Relaxed structures from a DFT study of an adlayer of SiH on Si-terminated hexagonal MoSi2(10-11)

They can include metastable forms and reference structures, such as a clean host or a free molecule. Learned potentials proposed many of the starting structures, and made any amorphous part.

A slab (HMo18Si43), relaxed in rev-vdW-DF2 with the first 27 atoms held:
62
Lattice="10.3614 0 0 -1.1248 10.3002 0 0 0 25" pbc="T T F"
Si 4.466 0.665 6
Si 9.451 2.389 6.018
Si 7.545 4.098 6
Si 2.169 5.822 6.018
Si 0.262 7.532 6
Si 5.248 9.255 6.018
Si 1.502 1.751 6.596
Si 4.58 5.184 6.596
Si 7.659 8.617 6.596
Si 7.383 1.099 7.139
Mo 5.476 2.832 7.148
Si 0.1 4.532 7.139
Mo 8.555 6.265 7.148
Si 3.179 7.965 7.139
Mo 1.273 9.699 7.148
Mo 9.818 0.487 7.717
Mo 2.536 3.92 7.717
Mo 5.614 7.354 7.717
Si 3.408 1.566 8.296
Mo 8.417 3.292 8.287
Si 6.487 4.999 8.296
Mo 1.134 6.726 8.287
Si -0.796 8.433 8.296
Mo 4.213 10.159 8.287
Si 0.491 2.657 8.839
Si 3.57 6.09 8.839
Si 6.649 9.524 8.839
Si 1.397 0.375 9.355
Si 6.364 2.116 9.427
Si 4.462 3.803 9.388
Si 9.448 5.526 9.433
Si 7.547 7.235 9.376
Si 2.154 8.949 9.413
Si 8.767 1.494 10.074
Si 1.505 4.913 10.096
Si 4.565 8.346 10.103
Si 4.248 0.764 10.542
Mo 2.383 2.546 10.481
Mo 5.415 5.985 10.492
Mo 8.476 9.433 10.494
Si 7.37 4.267 10.603
Si 0.053 7.702 10.574
Mo 6.701 0.221 11.128
Mo 9.834 3.621 11.203
Mo 2.493 7.064 11.173
Mo 8.328 6.486 11.613
Mo 1.025 9.904 11.58
Mo 5.315 3.009 11.658
Si 0.284 1.24 11.802
Si 3.457 4.738 11.875
Si 6.462 8.158 11.878
Si 0.371 5.883 12.232
Si 7.753 2.411 12.262
Si 3.423 9.228 12.319
Si 3.03 1.617 12.846
Si 1.588 3.512 12.83
Si 6.273 5.175 12.845
Si 9.372 8.617 12.83
Si 8.673 0.034 12.878
Si 4.587 6.938 12.87
Si 5.474 0.976 13.279
H 5.957 0.959 14.699

A slab (HMo18Si43), relaxed in rev-vdW-DF2 with the first 27 atoms held:
62
Lattice="10.3614 0 0 -1.1248 10.3002 0 0 0 25" pbc="T T F"
Si 4.466 0.665 6
Si 9.451 2.389 6.018
Si 7.545 4.098 6
Si 2.169 5.822 6.018
Si 0.262 7.532 6
Si 5.248 9.255 6.018
Si 1.502 1.751 6.596
Si 4.58 5.184 6.596
Si 7.659 8.617 6.596
Si 7.383 1.099 7.139
Mo 5.476 2.832 7.148
Si 0.1 4.532 7.139
Mo 8.555 6.265 7.148
Si 3.179 7.965 7.139
Mo 1.273 9.699 7.148
Mo 9.818 0.487 7.717
Mo 2.536 3.92 7.717
Mo 5.614 7.354 7.717
Si 3.408 1.566 8.296
Mo 8.417 3.292 8.287
Si 6.487 4.999 8.296
Mo 1.134 6.726 8.287
Si -0.796 8.433 8.296
Mo 4.213 10.159 8.287
Si 0.491 2.657 8.839
Si 3.57 6.09 8.839
Si 6.649 9.524 8.839
Si 1.409 0.358 9.353
Si 6.347 2.103 9.427
Si 4.468 3.808 9.366
Si 9.43 5.549 9.427
Si 7.547 7.236 9.386
Si 2.17 8.962 9.421
Si 8.739 1.488 10.096
Si 1.473 4.919 10.084
Si 4.567 8.34 10.071
Mo 2.323 2.557 10.504
Mo 5.431 5.986 10.469
Mo 8.504 9.444 10.492
Si 4.28 0.832 10.592
Si 7.353 4.244 10.621
Si 0.079 7.694 10.6
Mo 9.791 3.636 11.125
Mo 6.721 0.161 11.173
Mo 2.515 7.061 11.166
Mo 5.235 3.068 11.606
Mo 8.351 6.486 11.637
Mo 1.089 9.884 11.606
Si 0.378 1.21 11.694
Si 3.408 4.737 11.798
Si 6.452 8.104 11.821
Si 3.489 9.259 12.234
Si 7.506 2.343 12.297
Si 0.403 5.842 12.264
Si 3.229 1.726 12.83
Si 6.281 5.183 12.826
Si 4.542 6.868 12.833
Si 9.401 8.602 12.835
Si 1.483 3.506 12.856
Si 7.604 10.262 12.863
Si 9.543 2.344 13.44
H 9.614 2.553 14.917

A slab (HMo18Si43), relaxed in rev-vdW-DF2 with the first 27 atoms held:
62
Lattice="10.3614 0 0 -1.1248 10.3002 0 0 0 25" pbc="T T F"
Si 4.466 0.665 6
Si 9.451 2.389 6.018
Si 7.545 4.098 6
Si 2.169 5.822 6.018
Si 0.262 7.532 6
Si 5.248 9.255 6.018
Si 1.502 1.751 6.596
Si 4.58 5.184 6.596
Si 7.659 8.617 6.596
Si 7.383 1.099 7.139
Mo 5.476 2.832 7.148
Si 0.1 4.532 7.139
Mo 8.555 6.265 7.148
Si 3.179 7.965 7.139
Mo 1.273 9.699 7.148
Mo 9.818 0.487 7.717
Mo 2.536 3.92 7.717
Mo 5.614 7.354 7.717
Si 3.408 1.566 8.296
Mo 8.417 3.292 8.287
Si 6.487 4.999 8.296
Mo 1.134 6.726 8.287
Si -0.796 8.433 8.296
Mo 4.213 10.159 8.287
Si 0.491 2.657 8.839
Si 3.57 6.09 8.839
Si 6.649 9.524 8.839
Si 1.391 0.367 9.388
Si 6.364 2.094 9.434
Si 4.46 3.808 9.378
Si 7.554 7.227 9.368
Si 2.165 8.99 9.421
Si 9.458 5.515 9.455
Si 8.785 1.455 10.073
Si 4.583 8.359 10.068
Si 1.467 4.933 10.165
Mo 2.328 2.551 10.481
Si 7.327 4.271 10.548
Mo 5.424 6.001 10.483
Si 0.061 7.63 10.541
Mo 8.53 9.395 10.483
Si 4.277 0.843 10.595
Mo 9.745 3.572 11.149
Mo 2.554 7.112 11.118
Mo 6.738 0.182 11.203
Mo 5.235 3.058 11.617
Mo 8.352 6.477 11.631
Mo 1.087 9.886 11.626
Si 6.479 8.118 11.805
Si 0.363 1.28 11.885
Si 3.356 4.74 11.9
Si 7.627 2.435 12.191
Si 3.52 9.309 12.238
Si 8.833 0.1 12.835
Si 3.183 1.734 12.83
Si 6.284 5.186 12.818
Si 0.66 6.908 12.795
Si 4.548 6.887 12.841
Si 9.195 8.568 12.842
Si 1.49 3.516 12.854
Si 9.735 4.949 13.24
H 9.461 4.702 14.689

A slab (H4Mo18Si46), relaxed in rev-vdW-DF2 with the first 27 atoms held:
68
Lattice="10.3614 0 0 -1.1248 10.3002 0 0 0 25" pbc="T T F"
Si 4.466 0.665 6
Si 9.451 2.389 6.018
Si 7.545 4.098 6
Si 2.169 5.822 6.018
Si 0.262 7.532 6
Si 5.248 9.255 6.018
Si 1.502 1.751 6.596
Si 4.58 5.184 6.596
Si 7.659 8.617 6.596
Si 7.383 1.099 7.139
Mo 5.476 2.832 7.148
Si 0.1 4.532 7.139
Mo 8.555 6.265 7.148
Si 3.179 7.965 7.139
Mo 1.273 9.699 7.148
Mo 9.818 0.487 7.717
Mo 2.536 3.92 7.717
Mo 5.614 7.354 7.717
Si 3.408 1.566 8.296
Mo 8.417 3.292 8.287
Si 6.487 4.999 8.296
Mo 1.134 6.726 8.287
Si -0.796 8.433 8.296
Mo 4.213 10.159 8.287
Si 0.491 2.657 8.839
Si 3.57 6.09 8.839
Si 6.649 9.524 8.839
Si 4.457 3.826 9.309
Si 7.559 7.218 9.339
Si 1.37 0.363 9.371
Si 6.341 2.084 9.416
Si 9.447 5.505 9.403
Si 2.14 8.955 9.404
Si 8.761 1.474 10.112
Si 1.498 4.897 10.059
Si 4.559 8.353 10.07
Mo 2.383 2.531 10.522
Si 7.336 4.201 10.537
Mo 5.466 6.002 10.5
Si 0.037 7.619 10.547
Mo 8.488 9.401 10.535
Si 4.245 0.787 10.555
Mo 2.547 7.076 11.134
Mo 9.831 3.658 11.169
Mo 6.691 0.244 11.331
Mo 5.226 3.097 11.56
Mo 8.363 6.409 11.613
Mo 1.033 9.857 11.645
Si 6.539 8.081 11.688
Si 0.333 1.305 11.848
Si 3.309 4.67 11.855
Si 0.421 5.848 12.336
Si 3.334 9.244 12.261
Si 7.672 2.48 12.373
Si 4.47 6.777 12.838
Si 8.924 0.123 12.922
Si 2.967 1.61 12.927
Si 1.463 3.524 12.892
Si 6.144 5.052 12.861
Si 9.194 8.433 12.887
Si 8.593 4.442 13.331
Si 1.327 7.812 13.308
Si 5.473 1.5 13.357
Si 5.264 9.012 13.499
H 9.157 4.499 14.721
H 1.923 7.853 14.688
H 5.88 1.402 14.796
H 5.54 9.235 14.947

A slab (H4Mo18Si46), relaxed in rev-vdW-DF2 with the first 27 atoms held:
68
Lattice="10.3614 0 0 -1.1248 10.3002 0 0 0 25" pbc="T T F"
Si 4.466 0.665 6
Si 9.451 2.389 6.018
Si 7.545 4.098 6
Si 2.169 5.822 6.018
Si 0.262 7.532 6
Si 5.248 9.255 6.018
Si 1.502 1.751 6.596
Si 4.58 5.184 6.596
Si 7.659 8.617 6.596
Si 7.383 1.099 7.139
Mo 5.476 2.832 7.148
Si 0.1 4.532 7.139
Mo 8.555 6.265 7.148
Si 3.179 7.965 7.139
Mo 1.273 9.699 7.148
Mo 9.818 0.487 7.717
Mo 2.536 3.92 7.717
Mo 5.614 7.354 7.717
Si 3.408 1.566 8.296
Mo 8.417 3.292 8.287
Si 6.487 4.999 8.296
Mo 1.134 6.726 8.287
Si -0.796 8.433 8.296
Mo 4.213 10.159 8.287
Si 0.491 2.657 8.839
Si 3.57 6.09 8.839
Si 6.649 9.524 8.839
Si 1.376 0.368 9.383
Si 6.362 2.062 9.412
Si 4.469 3.791 9.378
Si 9.439 5.511 9.396
Si 7.56 7.21 9.355
Si 2.155 8.99 9.407
Si 1.454 4.915 10.009
Si 8.782 1.459 10.096
Si 4.572 8.327 10.061
Mo 2.334 2.565 10.509
Si 7.348 4.151 10.524
Si 0.054 7.631 10.538
Mo 8.519 9.38 10.529
Si 4.292 0.857 10.587
Mo 5.453 5.968 10.569
Mo 9.823 3.641 11.133
Mo 2.511 7.11 11.091
Mo 6.762 0.165 11.202
Mo 5.212 3.073 11.646
Mo 8.421 6.388 11.624
Si 6.576 8.042 11.703
Mo 1.077 9.895 11.663
Si 0.357 1.307 11.847
Si 3.237 4.718 11.766
Si 3.403 9.324 12.21
Si 0.493 5.84 12.328
Si 7.569 2.401 12.39
Si 3.133 1.734 12.838
Si 6.515 5.063 12.795
Si 4.339 6.8 12.82
Si 8.924 0.119 12.887
Si 1.418 3.513 12.885
Si 9.229 8.447 12.9
Si 8.754 4.249 13.316
Si 1.373 7.856 13.284
Si 5.317 9.028 13.483
Si 4.544 4.604 13.837
H 9.283 4.399 14.711
H 1.97 7.878 14.665
H 5.486 9.319 14.937
H 4.27 4.259 15.27

A slab (H4Mo18Si46), relaxed in rev-vdW-DF2 with the first 27 atoms held:
68
Lattice="10.3614 0 0 -1.1248 10.3002 0 0 0 25" pbc="T T F"
Si 4.466 0.665 6
Si 9.451 2.389 6.018
Si 7.545 4.098 6
Si 2.169 5.822 6.018
Si 0.262 7.532 6
Si 5.248 9.255 6.018
Si 1.502 1.751 6.596
Si 4.58 5.184 6.596
Si 7.659 8.617 6.596
Si 7.383 1.099 7.139
Mo 5.476 2.832 7.148
Si 0.1 4.532 7.139
Mo 8.555 6.265 7.148
Si 3.179 7.965 7.139
Mo 1.273 9.699 7.148
Mo 9.818 0.487 7.717
Mo 2.536 3.92 7.717
Mo 5.614 7.354 7.717
Si 3.408 1.566 8.296
Mo 8.417 3.292 8.287
Si 6.487 4.999 8.296
Mo 1.134 6.726 8.287
Si -0.796 8.433 8.296
Mo 4.213 10.159 8.287
Si 0.491 2.657 8.839
Si 3.57 6.09 8.839
Si 6.649 9.524 8.839
Si 1.389 0.352 9.376
Si 6.353 2.087 9.4
Si 4.454 3.795 9.39
Si 9.44 5.537 9.402
Si 7.537 7.237 9.363
Si 2.166 8.926 9.408
Si 8.756 1.477 10.018
Si 1.507 4.907 10.094
Si 4.594 8.329 10.077
Si 4.271 0.732 10.507
Si 7.319 4.202 10.525
Mo 5.445 5.965 10.507
Mo 8.532 9.421 10.523
Mo 2.355 2.519 10.566
Si 0.052 7.643 10.553
Mo 6.766 0.207 11.125
Mo 9.772 3.676 11.094
Mo 2.545 7.093 11.199
Mo 5.307 2.981 11.638
Mo 8.324 6.445 11.609
Mo 1.062 9.893 11.674
Si 0.226 1.327 11.802
Si 3.374 4.649 11.92
Si 6.447 8.116 11.883
Si 7.769 2.43 12.302
Si 0.387 5.866 12.366
Si 3.482 9.301 12.357
Si 8.735 0.099 12.846
Si 3.478 1.589 12.784
Si 1.333 3.511 12.836
Si 6.111 5.061 12.872
Si 4.587 6.944 12.877
Si 9.132 8.462 12.895
Si 5.742 0.858 13.319
Si 8.599 4.514 13.283
Si 1.253 7.907 13.338
Si 1.505 1.296 13.84
H 6.265 0.974 14.718
H 9.118 4.482 14.694
H 1.785 7.986 14.742
H 1.209 0.841 15.239

A slab (H4Mo18Si46), relaxed in rev-vdW-DF2 with the first 27 atoms held:
68
Lattice="10.3614 0 0 -1.1248 10.3002 0 0 0 25" pbc="T T F"
Si 4.466 0.665 6
Si 9.451 2.389 6.018
Si 7.545 4.098 6
Si 2.169 5.822 6.018
Si 0.262 7.532 6
Si 5.248 9.255 6.018
Si 1.502 1.751 6.596
Si 4.58 5.184 6.596
Si 7.659 8.617 6.596
Si 7.383 1.099 7.139
Mo 5.476 2.832 7.148
Si 0.1 4.532 7.139
Mo 8.555 6.265 7.148
Si 3.179 7.965 7.139
Mo 1.273 9.699 7.148
Mo 9.818 0.487 7.717
Mo 2.536 3.92 7.717
Mo 5.614 7.354 7.717
Si 3.408 1.566 8.296
Mo 8.417 3.292 8.287
Si 6.487 4.999 8.296
Mo 1.134 6.726 8.287
Si -0.796 8.433 8.296
Mo 4.213 10.159 8.287
Si 0.491 2.657 8.839
Si 3.57 6.09 8.839
Si 6.649 9.524 8.839
Si 1.38 0.355 9.368
Si 6.354 2.092 9.4
Si 4.465 3.804 9.36
Si 9.444 5.524 9.415
Si 7.529 7.23 9.393
Si 2.158 8.941 9.409
Si 8.782 1.465 10.049
Si 1.52 4.889 10.021
Si 4.599 8.345 10.093
Si 4.248 0.775 10.532
Mo 2.358 2.538 10.514
Si 7.332 4.197 10.541
Mo 5.446 5.976 10.506
Mo 8.509 9.402 10.548
Si 0.018 7.637 10.588
Mo 6.727 0.242 11.125
Mo 9.833 3.659 11.128
Mo 2.526 7.086 11.185
Mo 5.241 3.01 11.608
Mo 1.071 9.905 11.635
Mo 8.352 6.336 11.694
Si 0.268 1.299 11.811
Si 3.375 4.703 11.86
Si 6.532 8.145 11.9
Si 7.663 2.407 12.296
Si 0.53 5.776 12.273
Si 3.53 9.331 12.318
Si 8.637 0.177 12.851
Si 3.039 1.645 12.886
Si 1.488 3.502 12.871
Si 6.05 5.05 12.882
Si 4.617 6.999 12.857
Si -0.911 9.154 13.013
Si 5.496 1.04 13.3
Si 8.554 4.308 13.29
Si 1.426 7.975 13.316
Si 9.516 6.988 13.85
H 6.066 1.066 14.69
H 9.115 4.259 14.682
H 2.046 8.097 14.68
H 9.372 6.697 15.307

A slab (H6Mo18Si48), relaxed in rev-vdW-DF2 with the first 27 atoms held:
72
Lattice="10.3614 0 0 -1.1248 10.3002 0 0 0 25" pbc="T T F"
Si 4.466 0.665 6
Si 9.451 2.389 6.018
Si 7.545 4.098 6
Si 2.169 5.822 6.018
Si 0.262 7.532 6
Si 5.248 9.255 6.018
Si 1.502 1.751 6.596
Si 4.58 5.184 6.596
Si 7.659 8.617 6.596
Si 7.383 1.099 7.139
Mo 5.476 2.832 7.148
Si 0.1 4.532 7.139
Mo 8.555 6.265 7.148
Si 3.179 7.965 7.139
Mo 1.273 9.699 7.148
Mo 9.818 0.487 7.717
Mo 2.536 3.92 7.717
Mo 5.614 7.354 7.717
Si 3.408 1.566 8.296
Mo 8.417 3.292 8.287
Si 6.487 4.999 8.296
Mo 1.134 6.726 8.287
Si -0.796 8.433 8.296
Mo 4.213 10.159 8.287
Si 0.491 2.657 8.839
Si 3.57 6.09 8.839
Si 6.649 9.524 8.839
Si 7.544 7.226 9.333
Si 1.38 0.355 9.389
Si 6.355 2.103 9.401
Si 4.45 3.794 9.419
Si 9.45 5.511 9.393
Si 2.155 8.937 9.403
Si 8.762 1.464 10.021
Si 4.557 8.321 10.018
Si 1.525 4.891 10.078
Si 4.266 0.735 10.491
Si 7.336 4.202 10.509
Si 0.051 7.644 10.51
Mo 2.372 2.504 10.57
Mo 5.435 5.967 10.585
Mo 8.51 9.388 10.616
Mo 6.715 0.22 11.076
Mo 9.799 3.634 11.115
Mo 2.506 7.085 11.189
Mo 8.351 6.407 11.544
Mo 5.336 3.019 11.697
Si 6.44 8.137 11.702
Mo 1.101 9.889 11.67
Si 0.214 1.255 11.841
Si 3.389 4.668 11.966
Si 7.791 2.411 12.307
Si 0.379 5.871 12.313
Si 3.508 9.363 12.371
Si 3.471 1.601 12.783
Si 1.374 3.476 12.826
Si 4.45 7.107 12.804
Si 8.518 0.05 12.885
Si 6.367 5.05 12.941
Si 9.287 8.226 12.957
Si 5.776 0.938 13.308
Si 8.738 4.514 13.268
Si 1.323 7.875 13.337
Si 1.51 1.266 13.858
Si 7.544 8.578 14.534
Si 5.925 6.755 14.592
H 6.328 1.031 14.699
H 9.263 4.586 14.676
H 1.878 7.934 14.731
H 1.191 0.812 15.256
H 5.362 6.41 15.944
H 7.843 9.119 15.907

A slab (H6Mo18Si48), relaxed in rev-vdW-DF2 with the first 27 atoms held:
72
Lattice="10.3614 0 0 -1.1248 10.3002 0 0 0 25" pbc="T T F"
Si 4.466 0.665 6
Si 9.451 2.389 6.018
Si 7.545 4.098 6
Si 2.169 5.822 6.018
Si 0.262 7.532 6
Si 5.248 9.255 6.018
Si 1.502 1.751 6.596
Si 4.58 5.184 6.596
Si 7.659 8.617 6.596
Si 7.383 1.099 7.139
Mo 5.476 2.832 7.148
Si 0.1 4.532 7.139
Mo 8.555 6.265 7.148
Si 3.179 7.965 7.139
Mo 1.273 9.699 7.148
Mo 9.818 0.487 7.717
Mo 2.536 3.92 7.717
Mo 5.614 7.354 7.717
Si 3.408 1.566 8.296
Mo 8.417 3.292 8.287
Si 6.487 4.999 8.296
Mo 1.134 6.726 8.287
Si -0.796 8.433 8.296
Mo 4.213 10.159 8.287
Si 0.491 2.657 8.839
Si 3.57 6.09 8.839
Si 6.649 9.524 8.839
Si 1.374 0.347 9.404
Si 6.366 2.083 9.394
Si 4.453 3.78 9.404
Si 9.445 5.517 9.394
Si 7.532 7.213 9.404
Si 2.163 8.95 9.394
Si 8.767 1.45 10.02
Si 1.485 4.883 10.02
Si 4.564 8.316 10.02
Si 4.273 0.76 10.495
Si 7.352 4.193 10.495
Si 0.069 7.627 10.495
Mo 2.369 2.515 10.591
Mo 5.448 5.949 10.591
Mo 8.527 9.382 10.591
Mo 6.721 0.205 11.103
Mo 9.8 3.639 11.103
Mo 2.517 7.072 11.103
Mo 5.34 3.01 11.7
Mo 8.418 6.444 11.7
Mo 1.136 9.877 11.7
Si 0.244 1.267 11.836
Si 3.322 4.7 11.836
Si 6.401 8.134 11.835
Si 7.748 2.453 12.339
Si 0.466 5.886 12.339
Si 3.545 9.319 12.339
Si 8.621 0.057 12.817
Si 3.512 1.527 12.815
Si 1.338 3.491 12.817
Si 6.591 4.96 12.815
Si 4.417 6.924 12.817
Si -0.691 8.393 12.815
Si 5.779 0.931 13.336
Si 8.858 4.364 13.336
Si 1.576 7.798 13.336
Si 1.535 1.33 13.897
Si 4.614 4.762 13.897
Si 7.692 8.195 13.897
H 6.361 1.05 14.715
H 9.439 4.483 14.715
H 2.157 7.916 14.715
H 1.219 0.871 15.297
H 4.298 4.302 15.297
H 7.377 7.734 15.296

A slab (H6Mo18Si48), relaxed in rev-vdW-DF2 with the first 27 atoms held:
72
Lattice="10.3614 0 0 -1.1248 10.3002 0 0 0 25" pbc="T T F"
Si 4.466 0.665 6
Si 9.451 2.389 6.018
Si 7.545 4.098 6
Si 2.169 5.822 6.018
Si 0.262 7.532 6
Si 5.248 9.255 6.018
Si 1.502 1.751 6.596
Si 4.58 5.184 6.596
Si 7.659 8.617 6.596
Si 7.383 1.099 7.139
Mo 5.476 2.832 7.148
Si 0.1 4.532 7.139
Mo 8.555 6.265 7.148
Si 3.179 7.965 7.139
Mo 1.273 9.699 7.148
Mo 9.818 0.487 7.717
Mo 2.536 3.92 7.717
Mo 5.614 7.354 7.717
Si 3.408 1.566 8.296
Mo 8.417 3.292 8.287
Si 6.487 4.999 8.296
Mo 1.134 6.726 8.287
Si -0.796 8.433 8.296
Mo 4.213 10.159 8.287
Si 0.491 2.657 8.839
Si 3.57 6.09 8.839
Si 6.649 9.524 8.839
Si 7.528 7.255 9.346
Si 1.402 0.338 9.356
Si 6.377 2.079 9.401
Si 4.465 3.771 9.373
Si 9.416 5.522 9.392
Si 2.161 8.936 9.403
Si 8.774 1.473 10.043
Si 1.441 4.913 10.059
Si 4.581 8.341 10.082
Si 4.283 0.738 10.537
Mo 5.422 5.962 10.539
Mo 8.547 9.423 10.511
Mo 2.354 2.54 10.567
Si 7.324 4.228 10.601
Si 0.045 7.599 10.557
Mo 9.784 3.645 11.041
Mo 6.822 0.234 11.201
Mo 2.524 7.094 11.168
Si 3.369 4.769 11.642
Mo 8.322 6.462 11.609
Mo 1.107 9.85 11.621
Si 0.339 1.255 11.668
Mo 5.24 2.964 11.698
Si 6.409 8.089 11.879
Si 7.671 2.488 12.306
Si 0.269 5.75 12.448
Si 3.506 9.275 12.376
Si 3.274 1.458 12.861
Si 1.265 3.371 12.881
Si 6.067 5.079 12.926
Si 4.503 6.955 12.895
Si 9.239 8.447 12.851
Si 7.691 10.277 12.862
Si 5.681 0.901 13.322
Si 1.26 7.767 13.309
Si 3.516 3.613 13.751
Si 8.224 5.446 13.946
Si -0.059 1.749 14.081
Si 8.44 3.146 14.423
H 6.173 0.972 14.736
H 1.832 7.893 14.694
H 0.586 0.977 15.203
H 3.887 3.984 15.164
H 8.133 6.268 15.203
H 7.666 2.752 15.655

A slab (H6Mo18Si48), relaxed in rev-vdW-DF2 with the first 27 atoms held:
72
Lattice="10.3614 0 0 -1.1248 10.3002 0 0 0 25" pbc="T T F"
Si 4.466 0.665 6
Si 9.451 2.389 6.018
Si 7.545 4.098 6
Si 2.169 5.822 6.018
Si 0.262 7.532 6
Si 5.248 9.255 6.018
Si 1.502 1.751 6.596
Si 4.58 5.184 6.596
Si 7.659 8.617 6.596
Si 7.383 1.099 7.139
Mo 5.476 2.832 7.148
Si 0.1 4.532 7.139
Mo 8.555 6.265 7.148
Si 3.179 7.965 7.139
Mo 1.273 9.699 7.148
Mo 9.818 0.487 7.717
Mo 2.536 3.92 7.717
Mo 5.614 7.354 7.717
Si 3.408 1.566 8.296
Mo 8.417 3.292 8.287
Si 6.487 4.999 8.296
Mo 1.134 6.726 8.287
Si -0.796 8.433 8.296
Mo 4.213 10.159 8.287
Si 0.491 2.657 8.839
Si 3.57 6.09 8.839
Si 6.649 9.524 8.839
Si 1.391 0.345 9.344
Si 4.454 3.824 9.32
Si 7.551 7.234 9.326
Si 6.347 2.105 9.418
Si 9.447 5.509 9.387
Si 2.145 8.939 9.4
Si 8.733 1.471 10.086
Si 1.485 4.9 10.063
Si 4.553 8.351 10.077
Si 4.266 0.778 10.549
Mo 5.449 6.003 10.521
Mo 8.498 9.425 10.549
Mo 2.368 2.512 10.556
Si 7.343 4.264 10.591
Si 0.041 7.603 10.557
Mo 9.813 3.624 11.047
Mo 2.534 7.063 11.147
Mo 6.737 0.253 11.402
Mo 5.24 3.085 11.562
Mo 8.376 6.454 11.597
Mo 1.066 9.839 11.613
Si 0.36 1.282 11.675
Si 6.506 8.051 11.709
Si 3.301 4.654 11.862
Si 7.673 2.54 12.306
Si 3.333 9.249 12.28
Si 0.335 5.731 12.391
Si 8.917 0.017 12.916
Si 3.082 1.575 12.896
Si 1.419 3.452 12.93
Si 4.388 6.786 12.859
Si 9.267 8.411 12.881
Si 5.934 5.004 12.973
Si 1.297 7.728 13.304
Si 5.54 1.51 13.357
Si 5.242 8.968 13.54
Si 8.06 5.486 13.946
Si -0.051 1.812 14.077
Si 8.452 3.209 14.434
H 1.911 7.862 14.672
H 5.793 1.37 14.822
H 5.531 9.206 14.983
H 0.59 1.057 15.213
H 7.896 6.275 15.219
H 7.709 2.751 15.664

A slab (H8Mo18Si50), relaxed in rev-vdW-DF2 with the first 27 atoms held:
76
Lattice="10.3614 0 0 -1.1248 10.3002 0 0 0 25" pbc="T T F"
Si 4.466 0.665 6
Si 9.451 2.389 6.018
Si 7.545 4.098 6
Si 2.169 5.822 6.018
Si 0.262 7.532 6
Si 5.248 9.255 6.018
Si 1.502 1.751 6.596
Si 4.58 5.184 6.596
Si 7.659 8.617 6.596
Si 7.383 1.099 7.139
Mo 5.476 2.832 7.148
Si 0.1 4.532 7.139
Mo 8.555 6.265 7.148
Si 3.179 7.965 7.139
Mo 1.273 9.699 7.148
Mo 9.818 0.487 7.717
Mo 2.536 3.92 7.717
Mo 5.614 7.354 7.717
Si 3.408 1.566 8.296
Mo 8.417 3.292 8.287
Si 6.487 4.999 8.296
Mo 1.134 6.726 8.287
Si -0.796 8.433 8.296
Mo 4.213 10.159 8.287
Si 0.491 2.657 8.839
Si 3.57 6.09 8.839
Si 6.649 9.524 8.839
Si 1.384 0.386 9.321
Si 4.47 3.802 9.32
Si 6.366 2.074 9.383
Si 9.44 5.507 9.382
Si 7.523 7.215 9.422
Si 2.148 8.97 9.399
Si 8.771 1.451 10.025
Si 1.493 4.905 10.066
Si 4.554 8.325 10.05
Mo 2.364 2.556 10.523
Si 7.32 4.195 10.505
Si 0.047 7.648 10.518
Si 4.264 0.828 10.568
Mo 5.423 5.954 10.569
Mo 8.509 9.372 10.624
Mo 6.727 0.209 11.143
Mo 9.8 3.655 11.108
Mo 2.501 7.09 11.318
Mo 5.301 3.003 11.547
Mo 1.052 9.931 11.552
Si 3.454 4.603 11.728
Si 0.213 1.223 11.822
Mo 8.335 6.436 11.804
Si 6.42 8.159 11.762
Si 3.437 9.351 12.247
Si 7.644 2.425 12.304
Si 0.27 5.841 12.265
Si 1.264 3.342 12.826
Si 4.591 7.067 12.791
Si 8.631 0.246 12.859
Si 6.261 4.778 12.935
Si -0.849 8.507 12.938
Si 2.737 1.522 13.03
Si 8.704 4.286 13.309
Si 1.439 8.262 13.364
Si 2.158 5.506 13.51
Si 5.926 0.145 13.729
Si 4.828 2.173 13.912
Si 7.688 7.065 14.36
H 9.349 4.258 14.664
Si 5.573 6.145 14.677
Si 8.16 9.305 14.672
H 1.934 8.356 14.775
H 5.331 9.553 14.821
H 2.426 5.763 14.952
H 4.738 2.878 15.237
H 8.606 6.387 15.348
H 4.854 5.757 15.928
H 8.685 9.948 15.917

A slab (H8Mo18Si50), relaxed in rev-vdW-DF2 with the first 27 atoms held:
76
Lattice="10.3614 0 0 -1.1248 10.3002 0 0 0 25" pbc="T T F"
Si 4.466 0.665 6
Si 9.451 2.389 6.018
Si 7.545 4.098 6
Si 2.169 5.822 6.018
Si 0.262 7.532 6
Si 5.248 9.255 6.018
Si 1.502 1.751 6.596
Si 4.58 5.184 6.596
Si 7.659 8.617 6.596
Si 7.383 1.099 7.139
Mo 5.476 2.832 7.148
Si 0.1 4.532 7.139
Mo 8.555 6.265 7.148
Si 3.179 7.965 7.139
Mo 1.273 9.699 7.148
Mo 9.818 0.487 7.717
Mo 2.536 3.92 7.717
Mo 5.614 7.354 7.717
Si 3.408 1.566 8.296
Mo 8.417 3.292 8.287
Si 6.487 4.999 8.296
Mo 1.134 6.726 8.287
Si -0.796 8.433 8.296
Mo 4.213 10.159 8.287
Si 0.491 2.657 8.839
Si 3.57 6.09 8.839
Si 6.649 9.524 8.839
Si 1.398 0.355 9.331
Si 4.472 3.798 9.298
Si 7.542 7.237 9.336
Si 6.349 2.082 9.413
Si 9.443 5.527 9.395
Si 2.144 8.937 9.411
Si 1.467 4.893 10.035
Si 8.742 1.486 10.073
Si 4.514 8.366 10.1
Mo 5.428 5.982 10.545
Mo 8.509 9.44 10.545
Si 4.295 0.671 10.635
Mo 2.384 2.529 10.551
Si 7.373 4.24 10.568
Si 0.044 7.634 10.612
Mo 9.847 3.631 11.079
Mo 2.508 7.015 11.066
Mo 6.803 0.266 11.365
Mo 5.287 3.05 11.532
Mo 8.334 6.465 11.613
Mo 1.053 9.876 11.585
Si 0.326 1.254 11.665
Si 3.368 4.653 11.662
Si 6.443 8.095 11.704
Si 7.69 2.553 12.322
Si 0.298 5.762 12.32
Si 3.148 1.532 12.832
Si 8.855 0.067 12.922
Si 1.436 3.334 12.944
Si 6.106 5.003 12.862
Si 4.363 6.743 12.874
Si 9.088 8.43 12.921
Si 2.757 8.736 12.883
Si 5.523 1.419 13.342
Si 4.989 9.123 13.447
Si 8.127 5.505 13.966
Si -0.089 1.798 14.1
Si 3.016 5.067 14.081
Si 0.761 8.653 14.162
Si 8.441 3.219 14.453
Si 1.069 6.323 14.467
H 5.867 1.471 14.798
H 5.501 9.171 14.852
H 3.676 4.293 15.196
H 7.912 6.32 15.214
H 0.527 1.063 15.261
H 0.638 9.501 15.389
H 7.695 2.807 15.697
H 0.338 5.799 15.681
